Relaxed structures from a DFT study of a proton bound to O at the 180° domain wall on (010) in polar orthorhombic (Pca21) HfO2

They can include metastable forms and reference structures, such as a clean host or a free molecule. Learned potentials proposed many of the starting structures, and made any amorphous part.

The defect with the wall at one place (HHf56O112, charge +1), relaxed in r2SCAN+rVV10:
169
Lattice="5.0433 5.2312 0 -5.0433 5.2312 0 0.0001 0.0002 35.0619" pbc="T T T"
O -1.227 1.368 0.224
O -3.748 6.478 0.224
O 1.295 6.478 0.224
O -1.227 6.599 0.224
Hf 0.073 2.796 1.137
Hf -2.448 5.05 1.137
Hf 2.595 5.05 1.137
Hf 0.074 8.027 1.137
O -3.096 3.281 2.1
O 1.947 3.281 2.1
O -0.574 4.565 2.1
O -0.574 9.796 2.099
O -0.558 1.951 2.876
O -3.08 5.896 2.876
O 1.964 5.896 2.877
O -0.558 7.182 2.876
Hf 0.098 0.176 3.815
Hf 0.099 5.408 3.816
Hf -2.422 7.671 3.815
Hf 2.62 7.67 3.816
O -1.17 3.854 4.779
O -3.691 3.993 4.779
O 1.352 3.993 4.78
O -1.17 9.086 4.778
O -1.16 1.235 5.204
O -1.161 6.465 5.204
O -3.682 6.614 5.202
O 1.361 6.614 5.204
Hf 0.097 2.787 6.13
Hf -2.428 5.061 6.13
Hf 2.619 5.059 6.133
Hf 0.094 8.021 6.132
O -3.112 3.306 7.131
O 1.933 3.304 7.129
O -0.592 4.54 7.129
O -0.583 9.778 7.128
O -0.569 1.935 7.866
O -3.089 5.91 7.862
O 1.953 5.912 7.861
O -0.571 7.169 7.862
Hf 0.116 0.174 8.814
Hf 0.107 5.403 8.802
Hf -2.411 7.677 8.812
Hf 2.643 7.68 8.802
O -1.156 3.842 9.802
O -3.676 4.006 9.812
O 1.354 4.006 9.791
O -1.16 9.085 9.791
O -1.137 1.224 10.223
O -1.133 6.459 10.209
O -3.661 6.629 10.2
O 1.388 6.63 10.191
Hf 0.106 2.785 11.132
Hf 2.604 5.08 11.13
Hf 0.127 8.014 11.104
Hf -2.398 5.069 11.162
O 1.908 3.327 12.134
O -3.142 3.336 12.202
O -0.582 4.519 12.183
O -0.661 9.716 12.169
O -3.058 5.924 12.847
O -0.506 7.147 12.845
O -0.531 1.922 12.9
O 1.971 5.941 12.864
Hf -2.245 7.768 13.722
Hf -4.918 5.293 13.799
Hf 0.135 5.398 13.865
Hf 2.663 7.681 13.855
H 0.531 2.16 14.146
O 1.173 1.754 14.838
O -1.07 9.042 14.847
O -1.079 3.779 14.887
O -3.608 4.144 14.912
O 1.444 4.168 14.859
O -1.242 6.438 15.212
O 3.914 6.387 15.217
O 1.356 6.728 15.212
Hf 2.651 5.117 16.228
Hf 0.132 2.815 16.345
Hf -2.309 5.006 16.289
Hf 0.12 8.03 16.261
O -3.107 3.305 17.241
O 1.939 3.312 17.188
O -0.615 9.75 17.232
O -0.575 4.526 17.253
O -3.238 6.004 17.764
O -0.663 1.905 17.925
O 1.881 5.941 17.914
O -0.638 7.116 17.899
Hf 0.075 0.163 18.922
Hf -2.424 7.688 18.913
Hf 0.108 5.417 18.976
Hf 2.599 7.669 18.956
O -1.156 3.839 19.864
O -3.68 4.017 19.855
O 1.371 4.003 19.859
O -1.159 9.066 19.864
O -3.688 6.612 20.229
O -1.175 1.224 20.284
O -1.182 6.47 20.274
O 1.341 6.61 20.297
Hf 0.104 2.781 21.255
Hf 2.623 5.047 21.27
Hf -2.422 5.054 21.259
Hf 0.091 8.03 21.27
O -3.087 3.28 22.185
O 1.961 3.27 22.184
O -0.558 4.563 22.181
O -0.565 9.796 22.193
O -3.117 5.904 22.949
O -0.588 1.944 22.956
O 1.937 5.896 22.964
O -0.59 7.171 22.958
Hf 0.062 0.181 23.945
Hf 0.064 5.406 23.939
Hf -2.459 7.664 23.942
Hf 2.585 7.666 23.939
O 1.281 3.857 24.837
O -1.24 3.984 24.836
O 3.803 3.985 24.838
O 1.282 9.091 24.836
O 1.31 1.362 25.295
O -1.212 6.479 25.294
O 3.831 6.482 25.296
O 1.309 6.595 25.295
Hf 0.014 2.796 26.237
Hf -2.507 5.047 26.237
Hf 2.535 5.048 26.236
Hf 0.014 8.027 26.236
O -1.862 3.275 27.17
O -4.384 4.568 27.169
O 0.658 4.569 27.169
O -1.863 8.506 27.169
O 0.66 1.946 27.949
O -1.862 5.898 27.95
O 3.181 5.898 27.949
O 0.659 7.177 27.949
Hf 0.005 0.175 28.915
Hf 0.005 5.406 28.915
Hf -2.517 7.669 28.915
Hf 2.526 7.669 28.916
O 1.267 3.856 29.844
O -1.255 3.988 29.844
O 3.788 3.988 29.844
O 1.267 9.087 29.844
O -1.25 1.372 30.279
O -3.772 6.473 30.279
O 1.272 6.473 30.279
O -1.25 6.603 30.279
Hf 0.005 2.792 31.226
Hf -2.517 5.053 31.226
Hf 2.527 5.053 31.226
Hf 0.005 8.023 31.226
O -1.862 3.28 32.173
O -4.384 4.565 32.173
O 0.659 4.565 32.173
O -1.862 8.511 32.173
O 0.669 1.952 32.953
O -1.853 5.894 32.953
O 3.19 5.894 32.953
O 0.669 7.183 32.953
Hf 0.024 0.181 33.905
Hf 0.024 5.412 33.905
Hf -2.498 7.665 33.905
Hf 2.545 7.665 33.905
O -1.199 3.864 34.827
O -3.72 3.983 34.827
O 1.323 3.983 34.827
O -1.199 9.095 34.827
